Relaxed structures: amorphous Si9Te62Se29

A learned potential made each cell by melting and quenching, and DFT then relaxed it at 0 K.

A cell of the glass, with its volume free (29 Se, 9 Si and 62 Te atoms), relaxed in r2SCAN+rVV10:
100
Lattice="15.103 0 0 0 15.103 0 0 0 15.103" pbc="T T T"
Se 13.483 12.032 -0.001
Te 0.653 8.278 0.123
Te 3.388 8.679 0.159
Se 9.363 10.186 0.384
Te 3.436 14.17 0.481
Te 9.786 3.836 1.125
Se 5.733 14.87 1.242
Te 7.311 8.931 1.38
Te 9.413 14.04 1.426
Te 5.838 11.263 1.542
Te 0.521 11.586 1.558
Se 5.571 5.717 1.76
Se 8.036 2.116 1.88
Te 2.011 1.046 2.023
Se 3.816 2.856 1.981
Se 10.27 11.648 1.984
Te 11.862 0.813 2.155
Te 0.538 6.463 2.223
Te 8.762 6.083 2.406
Te 13.544 3.07 2.605
Se 14.899 13.741 2.898
Te 11.322 6.896 3.396
Se 2.765 11.79 3.603
Te 0.485 8.555 4.049
Te 5.272 14.38 4.114
Te 7.449 11.179 4.376
Te 8.425 1.967 4.53
Se 14.985 2.374 4.542
Te 11.659 4.41 4.498
Si 1.113 12.903 4.576
Te 8.043 13.944 4.6
Te 5.039 1.911 4.736
Se 4.068 8.552 4.653
Te 11.056 0.89 4.901
Te 5.672 6.621 5.207
Te 14.482 5.03 5.57
Se 2.178 5.345 5.631
Si 2.261 7.593 5.667
Te 11.193 11.4 5.76
Te 13.411 7.806 5.869
Se 1.894 14.636 5.883
Se 0.217 11.293 5.966
Te 8.455 5.024 6.421
Te 8.01 7.746 6.43
Se 6.645 10.628 6.714
Si 13.356 11.945 6.916
Te 4.462 11.951 7.176
Se 13.374 14.229 7.196
Te 9.444 1.537 7.52
Se 10.965 7.762 7.469
Te 4.775 4.15 7.586
Te 4.466 1.39 7.657
Si 0.46 14.753 7.671
Te 1.927 8.66 7.941
Si 11.183 9.969 7.873
Te 0.411 2.122 8.207
Te 8.436 14.162 8.183
Se 7.123 4.494 8.59
Te 12.729 2.092 8.718
Se 13.194 10.64 8.782
Te 15.04 6.86 8.869
Te 12.273 4.711 8.983
Te 4.957 8.103 9.222
Se 9.392 10.604 9.182
Se 1.507 13.498 9.311
Te 5.383 12.347 9.757
Te 2.562 4.662 9.994
Te 3.868 0.952 10.544
Te 7.338 7.072 10.539
Te 9.263 14.44 10.809
Se 11.627 7.986 10.896
Te 4.172 10.059 10.915
Si 10.004 9.617 11.143
Te 7.401 1.342 11.273
Se 4.342 3.34 11.345
Se 0.237 7.069 11.434
Si 0.6 14.063 11.363
Se 13.521 13.47 11.56
Te 12.357 4.438 12.073
Te 0.652 4.607 12.064
Te 1.154 1.311 12.192
Te 9.593 5.038 12.164
Se 14.673 9.888 12.253
Te 7.921 9.038 12.396
Se 11.143 10.995 12.605
Si 12.529 9.161 12.662
Se 1.586 12.661 12.894
Te 6.803 12.768 12.876
Te 4.322 7.318 13.133
Si 14.486 12.037 13.093
Te 8.554 2.826 13.435
Te 5.558 0.171 13.525
Te 11.806 1.502 13.473
Te 10.596 14.157 13.985
Se 5.044 11.424 14.147
Te 14.43 1.275 14.399
Te 3.576 3.036 14.486
Te 5.586 5.095 14.498
Te 13.164 5.447 14.636
Te 11.986 7.944 14.839

A cell of the glass, with its volume free (29 Se, 9 Si and 62 Te atoms), relaxed in r2SCAN+rVV10:
100
Lattice="15.0997 0 0 0 15.0997 0 0 0 15.0997" pbc="T T T"
Si 1.597 0.198 0.246
Se 9.151 12.752 0.31
Te 10.044 3.491 0.784
Se 2.535 13.377 1.095
Si 4.763 13.889 1.132
Te 14.84 3.989 1.243
Te 4.668 8.417 1.266
Se 5.572 3.939 1.385
Se 13.992 6.738 1.595
Te 14.855 0.991 1.725
Si 4.167 2.224 1.899
Te 10.121 6.447 1.934
Te 2.681 6.709 1.864
Se 5.832 12.016 1.922
Te 14.144 12.506 2.024
Se 9.373 9.007 2.497
Se 5.338 0.393 2.629
Se 12.53 10.554 2.552
Te 11.345 14.424 2.57
Te 0.699 8.506 2.753
Te 8.77 14.954 3.332
Se 2.891 3.03 3.586
Te 12.395 6.296 3.562
Te 2.644 10.797 3.575
Se 7.605 5.798 3.854
Te 5.404 8.786 3.964
Te 12.487 2.912 4.098
Te 1.802 0.734 4.154
Te 0.568 12.591 4.291
Te 8.417 3.467 4.43
Te 8.641 12.52 4.678
Te 8.293 9.008 4.767
Te 12.67 0.21 4.874
Te 11.761 11.091 4.949
Te 5.273 5.938 5.172
Te 0.028 5.376 5.328
Se 13.783 9.555 5.682
Te 10.735 3.962 5.991
Te 5.773 3.351 6.342
Te 1.71 7.339 6.254
Te 4.919 13.072 6.325
Te 3.141 10.932 6.436
Te 3.072 15.094 6.641
Te 10.524 8.013 6.655
Te 7.718 0.568 7.029
Te 14.671 1.391 7.163
Te 3.117 3.451 7.295
Te 9.26 13.366 7.273
Te 6.45 8.187 7.609
Te 14.475 13.122 7.63
Te 13.728 4.6 7.752
Te 14.262 10.328 8.025
Te 8.485 6.34 8.111
Te 10.499 10.331 8.052
Te 2.745 5.927 8.425
Te 12.197 1.247 8.484
Te 12.884 6.908 9.027
Te 6.922 10.574 9.037
Te 5.961 0.442 9.264
Te 6.124 4.798 9.267
Te 2.723 10.31 9.43
Te 1.589 0.346 9.838
Te 12.89 13.856 9.82
Se 12.353 3.176 10.021
Se 1.184 2.875 10.307
Se 14.997 6.795 10.578
Te 0.964 12.16 10.628
Te 7.227 2.487 10.701
Te 4.968 10.702 11.022
Te 8.287 13.44 10.981
Se 3.654 0.177 11.214
Se 9.122 8.376 11.415
Se 12.669 9.534 11.422
Te 5.673 6.546 11.471
Te 3.187 3.137 11.845
Se 10.246 11.971 11.861
Se 10.772 1.431 12.106
Se 9.18 4.667 12.087
Si 13.87 7.752 12.283
Si 8.007 6.618 12.375
Si 11.056 8.457 12.647
Te 8.508 0.409 12.815
Te 2.349 8.905 13.032
Se 2.049 5.134 13.069
Se 12.138 6.524 13.172
Te 2.024 11.612 13.19
Se 0.777 14.881 13.223
Te 14.894 4.023 13.631
Se 7.152 10.455 13.709
Te 13.539 13.948 13.735
Si 9.357 11.153 13.793
Te 6.258 3.083 14.11
Se 0.107 8.207 14.075
Se 5.661 13.964 14.119
Te 12.109 1.161 14.278
Si 8.436 4.426 14.278
Se 10.785 9.592 14.617
Se 7.852 6.65 14.666
Se 3.15 1.815 14.972
Si 6.943 12.3 15.049

A cell of the glass, with its volume free (29 Se, 9 Si and 62 Te atoms), relaxed in r2SCAN+rVV10:
100
Lattice="15.0098 0 0 0 15.0098 0 0 0 15.0098" pbc="T T T"
Te 8.468 13.087 0.18
Te 8.826 6.907 0.288
Se 4.876 8.061 0.422
Se 2.586 5.723 0.554
Te 8.53 2.147 0.841
Te 11.875 5.465 0.875
Si 4.46 11.195 0.89
Se 6.3 9.893 1.051
Se 3.334 1.448 1.19
Te 6.083 4.449 1.518
Te 10.106 10.64 1.527
Se 5.049 13.296 1.507
Te 13.86 14.76 1.464
Te 14.066 10.968 1.559
Si 2.957 14.232 1.552
Te 0.722 7.126 1.875
Se 2.639 10.432 2.012
Te 14.3 4.79 2.178
Si 3.802 5.238 2.412
Te 12.471 1.877 2.507
Te 8.813 14.575 2.563
Te 8.931 8.184 2.898
Te 12.635 12.846 3.064
Te 12.905 8.157 3.191
Te 9.837 3.732 3.261
Se 1.844 13.852 3.521
Se 2.8 3.771 3.892
Se 4.159 6.982 3.868
Si 2.622 11.705 3.917
Te 8.484 12.162 4.266
Se 14.145 2.273 4.51
Te 12.449 5.755 4.645
Te 8.099 6.003 4.715
Te 5.455 0.066 4.91
Te 6.146 2.805 4.852
Te 4.962 11.667 4.862
Te 8.749 1.86 5.046
Se 1.007 10.523 4.972
Se 11.357 14.849 5.238
Si 3.093 5.557 5.329
Te 12.58 9.985 5.387
Te 9.355 9.48 5.709
Se 0.887 5.979 5.834
Si 12.857 1.261 6.064
Te 6.937 8.161 6.262
Te 10.681 6.828 6.562
Te 8.298 13.525 6.711
Te 3.417 0.447 6.774
Te 0.705 12.195 7.018
Se 4.392 5.36 7.169
Se 12.737 8.406 7.329
Te 11.526 2.982 7.413
Se 14.258 0.223 7.51
Te 10.918 12.896 7.526
Te 4.391 11.698 7.679
Te 0.724 2.323 7.831
Te 3.247 8.88 7.858
Te 1.078 6.798 8.235
Te 4.835 1.902 8.663
Te 7.152 11.044 8.672
Te 8.232 5.137 8.852
Te 1.01 10.133 8.884
Te 13.676 3.958 8.988
Te 2.657 4.704 9.219
Te 10.217 10.634 9.173
Te 10.378 0.773 9.671
Te 1.215 13.851 9.771
Te 6.398 14.932 9.811
Te 6.491 8.555 9.87
Te 9.344 7.189 10.314
Te 6.209 4.612 10.602
Te 3.117 11.993 10.577
Te 13.776 12.667 10.617
Te 11.78 5.676 11.013
Se 13.794 1.435 11.208
Se 13.094 7.886 11.195
Se 10.072 2.779 11.269
Se 0.609 4.623 11.373
Te 10.826 11.765 11.649
Te 9.174 13.992 11.557
Te 5.018 13.683 11.835
Se 2.627 1.507 12.213
Si 0.538 2.522 12.207
Se 2.777 7.983 12.187
Se 6.564 8.732 12.445
Te 7.585 3.326 12.69
Te 13.544 14.375 12.793
Si 4.444 8.941 13.324
Te 0.703 9.501 13.256
Se 14.14 7.565 13.351
Te 11.564 3.731 13.66
Se 3.746 11.115 13.727
Te 7.139 0.392 13.997
Te 5.055 3.957 14.002
Se 13.304 11.197 14.183
Si 2.011 1.031 14.369
Te 10.456 8.991 14.405
Se 0.171 2.381 14.492
Se 1.73 13.771 14.67
Se 10.929 1.534 14.923

A cell of the glass, with its volume free (29 Se, 9 Si and 62 Te atoms), relaxed in r2SCAN+rVV10:
100
Lattice="15.0492 0 0 0 15.0492 0 0 0 15.0492" pbc="T T T"
Te 0.553 9.56 0.145
Te 13.478 1.094 0.244
Te 9.51 4.108 0.223
Se 4.994 4.662 0.563
Te 4.411 10.278 0.558
Si 1.575 2.114 1.486
Se 5.748 12.912 1.628
Se 3.692 1.251 1.671
Se 8.047 1.06 1.768
Te 13.691 7.783 1.81
Te 8.57 11.442 1.815
Se 9.27 7.219 1.888
Te 6.126 8.579 2.078
Si 4.056 3.462 2.222
Se 0.122 0.566 2.346
Te 10.817 9.705 2.416
Te 1.275 12.807 2.389
Se 1.862 4.052 2.672
Te 1.929 9.973 2.736
Se 12.819 11.556 2.666
Se 12.498 5.743 3.049
Te 4.326 6.928 3.284
Se 10.587 14.455 3.271
Si 10.344 6.287 3.603
Te 4.891 13.527 3.92
Se 12.833 2.446 4.111
Te 5.696 3.868 4.091
Se 9.437 4.227 4.062
Te 6.71 1.252 4.162
Si 11.767 12.742 4.244
Te 14.859 9.242 4.674
Si 11.727 0.589 4.84
Te 0.231 6.569 5.042
Se 1.182 12.763 5.003
Te 3.327 11.318 5.222
Si 11.138 3.383 5.329
Te 6.803 10.287 5.392
Se 10.048 7.645 5.475
Se 10.5 11.379 5.57
Se 13.18 14.015 5.583
Te 1.774 1.61 5.708
Te 4.135 8.072 5.909
Te 6.744 13.034 6.169
Se 10.304 1.528 6.364
Se 12.19 4.822 6.747
Te 2.349 6.152 6.827
Te 3.475 14.851 6.872
Te 6.72 6.501 6.975
Te 5.954 1.029 7.164
Si 10.381 6.143 7.184
Te 10.684 13.038 7.594
Se 8.648 4.854 7.847
Te 1.046 3.16 7.879
Te 13.129 10.586 8.034
Te 7.693 9.691 8.05
Te 13.643 2.2 8.829
Te 4.933 5.252 8.765
Te 8.262 12.327 8.817
Te 0.021 8.759 8.891
Se 2.004 10.351 9.028
Te 11.193 7.57 9.125
Te 14.071 12.891 9.395
Te 4.743 12.811 9.573
Se 10.822 0.627 9.844
Te 4.646 7.751 10.249
Te 6.747 0.606 10.319
Te 2.209 4.613 10.667
Te 2.714 14.381 10.749
Te 14.025 5.11 10.842
Te 11.228 5.323 10.784
Te 8.56 2.536 10.944
Te 14.598 0.663 11.027
Se 2.169 7.157 10.956
Te 8.802 8.832 11.409
Si 12.102 0.51 11.64
Te 11.288 10.092 11.559
Te 1.968 10.985 11.627
Se 14.395 11.656 11.616
Te 5.202 11.152 11.696
Te 4.607 2.137 11.874
Te 6.626 4.275 12.091
Se 5.705 7.383 12.421
Te 14.203 7.471 12.425
Se 11.826 13.686 12.894
Se 8.844 13.024 13.003
Se 12.022 2.333 13.053
Te 8.875 5.732 13.157
Te 6.279 13.514 13.421
Te 3.285 14.515 13.469
Te 3.254 4.303 13.568
Se 7.76 9.547 13.678
Te 14.266 13.692 13.751
Te 9.484 1.574 14.09
Te 0.702 2.705 14.238
Te 11.436 10.121 14.343
Se 2.041 12.421 14.262
Te 2.872 8.244 14.355
Si 9.144 11.235 14.388
Te 12.973 6.295 14.601
Te 6.629 1.236 14.721

A cell of the glass, with its volume free (29 Se, 9 Si and 62 Te atoms), relaxed in r2SCAN+rVV10:
100
Lattice="14.9844 0 0 0 14.9844 0 0 0 14.9844" pbc="T T T"
Se 3.698 6.099 0.446
Te 2.765 10.124 0.358
Te 14.199 3.915 0.468
Se 8.321 10.501 0.53
Se 4.197 12.509 0.579
Se 9.911 4.153 0.681
Si 8.674 8.258 0.865
Te 12.051 5.624 0.994
Te 14.655 14.367 1.172
Te 7.784 1.753 1.323
Se 11.482 0.895 1.497
Se 6.951 7.08 1.728
Te 9.421 14.37 1.88
Te 14.123 9.06 2.222
Se 11.351 12.136 2.215
Si 9.725 10.626 2.358
Te 6.177 12.382 2.375
Te 3.46 2.102 2.546
Se 10.261 8.4 2.525
Te 5.596 3.824 2.772
Te 1.859 13.676 2.772
Te 1.437 10.324 2.924
Te 13.032 0.376 3.496
Te 4.848 9.75 3.461
Te 12.357 4.786 4.123
Te 0.014 6.254 4.084
Te 9.842 2.963 4.202
Te 3.44 7.46 4.474
Te 8.598 11.602 4.452
Te 4.86 13.591 4.576
Se 5.052 5.457 4.755
Te 13.291 11.197 4.763
Te 6.374 0.87 4.93
Te 1.605 4.09 5.193
Te 0.545 13.584 5.276
Te 10.831 0.657 5.453
Te 6.745 9.824 5.533
Te 7.984 6.567 5.565
Se 10.377 7.505 6.053
Te 2.464 0.441 6.343
Te 8.317 3.956 6.388
Te 0.207 9.982 6.477
Te 14.136 7.45 6.63
Se 12.029 12.662 6.592
Te 13.097 4.255 6.896
Te 7.911 0.017 7.011
Te 13.626 1.293 7.579
Te 4.004 6.919 7.729
Te 2.062 4.808 7.76
Si 10.243 8.326 8.146
Te 14.007 13.421 8.112
Se 9.601 10.544 8.229
Te 4.701 2.347 8.27
Te 3.221 11.759 8.51
Se 5.973 0.255 8.867
Te 1.955 14.81 9.007
Te 11.714 5.161 9.112
Te 11.365 0.063 9.262
Te 6.593 4.179 9.266
Te 12.514 7.855 9.274
Se 10.044 2.307 9.369
Te 2.023 8.798 9.536
Se 6.073 9.597 9.5
Se 8.737 7.407 9.6
Te 0.567 2.203 9.823
Te 5.64 12.107 9.815
Si 8.316 9.637 9.876
Se 9.222 13.653 10.24
Te 4.9 6.083 10.263
Se 0.848 6.799 10.647
Se 12.281 11.231 10.63
Te 1.333 11.467 10.947
Te 2.947 2.901 11.536
Si 10.34 12.117 11.469
Si 9.535 2.486 11.617
Se 7.34 1.896 11.841
Se 9.752 4.755 11.843
Te 3.783 0.333 11.858
Se 8.724 10.53 11.929
Te 13.074 1.662 11.964
Te 3.85 9.598 12.505
Te 13.819 4.181 12.735
Te 13.835 8.122 12.808
Te 5.108 12.111 12.803
Te 2.386 6.349 12.852
Si 12.804 11.43 12.877
Te 7.527 14.535 12.89
Se 10.758 1.329 13.101
Se 6.073 8.357 13.225
Se 14.955 11.95 13.269
Se 11.113 12.872 13.479
Se 6.634 4.739 13.843
Se 9.394 7.45 13.832
Si 8.862 5.229 13.91
Te 1.715 0.179 14.111
Se 12.182 9.583 14.076
Si 5.752 6.676 14.771
Te 0.799 7.732 14.814
Te 5.793 0.525 14.861
Te 2.46 2.747 14.886

A cell of the glass, with its volume free (29 Se, 9 Si and 62 Te atoms), relaxed in r2SCAN+rVV10:
100
Lattice="15.0128 0 0 0 15.0128 0 0 0 15.0128" pbc="T T T"
Se 10.663 10.035 0.002
Se 14.602 1.601 0.108
Te 6.701 2.938 0.382
Se 3.331 2.335 0.518
Se 1.034 5.006 0.453
Te 4.09 9.483 0.563
Te 1.395 10.058 0.766
Te 4.884 5.996 1.102
Te 11.025 3.024 1.504
Si 3.021 4.422 1.468
Te 11.213 0.24 1.733
Te 11.002 8.079 1.67
Te 10.9 11.828 1.989
Te 1.577 13.411 1.982
Te 8.461 7.111 2.248
Te 7.834 14.178 2.31
Te 8.483 3.181 2.518
Te 7.236 9.592 2.721
Te 13.374 10.718 2.822
Te 5.489 12.76 3.167
Te 13.847 5.579 3.427
Se 2.432 0.351 3.497
Te 1.204 8.876 3.45
Se 5.546 1.988 3.707
Se 2.485 4.356 3.695
Te 4.052 9.328 3.686
Te 14.459 13.046 3.717
Te 13.79 2.662 4.036
Te 6.061 5.91 4.083
Si 4.555 3.897 4.507
Te 11.449 0.597 4.712
Te 11.494 5.994 4.762
Te 10.626 12.971 5.143
Te 0.788 1.167 5.235
Te 10.496 9.735 5.343
Te 7.611 9.843 5.569
Te 9.366 3.172 5.697
Te 6.251 12.936 5.845
Si 5.662 1.589 5.976
Te 7.905 5.457 6.318
Te 0.488 5.667 6.497
Te 1.219 8.325 6.478
Te 4.691 9.754 6.452
Se 7.806 1.344 6.724
Se 4.371 3.352 6.715
Te 1.259 12.062 6.66
Se 4.628 14.773 6.786
Se 12.434 6.894 7.007
Te 14.139 10.374 6.961
Te 5.019 7.098 7.241
Se 12.051 12.635 7.399
Te 13.454 14.713 7.745
Te 10.44 8.441 7.803
Te 12.133 3.731 8.271
Se 7.885 10.19 8.494
Te 8.285 12.679 8.624
Te 11.183 1.159 8.828
Te 14.944 2.469 9.061
Te 1.332 4.955 9.077
Te 2.674 12.518 9.068
Se 2.181 1.022 9.456
Te 8.68 5.422 9.546
Te 3.675 7.175 9.698
Se 14.306 8.242 9.833
Te 8.374 2.685 9.91
Se 3.685 10.311 9.866
Te 4.838 4.621 10.046
Te 11.36 5.362 10.533
Se 11.151 10.358 10.462
Se 14.453 11.925 10.565
Si 13.318 9.981 10.96
Te 7.602 13.256 11.289
Se 5.122 13.736 11.36
Se 13.835 0.246 11.654
Si 2.653 1.319 11.663
Te 5.206 1.429 11.857
Si 14.695 7.562 11.989
Te 2.527 9.974 12.187
Te 7.242 10.082 12.153
Te 10.9 12.374 12.249
Si 13.328 13.074 12.153
Se 1.561 3.227 12.288
Se 8.734 2.693 12.491
Se 13.869 5.472 12.459
Se 1.937 7.496 12.505
Te 11.141 1.847 12.678
Te 5.281 4.517 12.718
Te 10.47 7.491 12.829
Se 6.317 7.784 12.904
Te 8.028 5.836 13.112
Se 13.686 9.271 13.117
Se 2.215 14.604 13.141
Si -0.001 14.955 13.599
Se 10.638 14.759 13.952
Se 14.16 12.97 14.308
Te 12.237 6.223 14.53
Te 7.454 11.523 14.545
Si 1.365 2.932 14.557
Te 6.965 0.144 14.915
Te 4.804 12.16 14.905
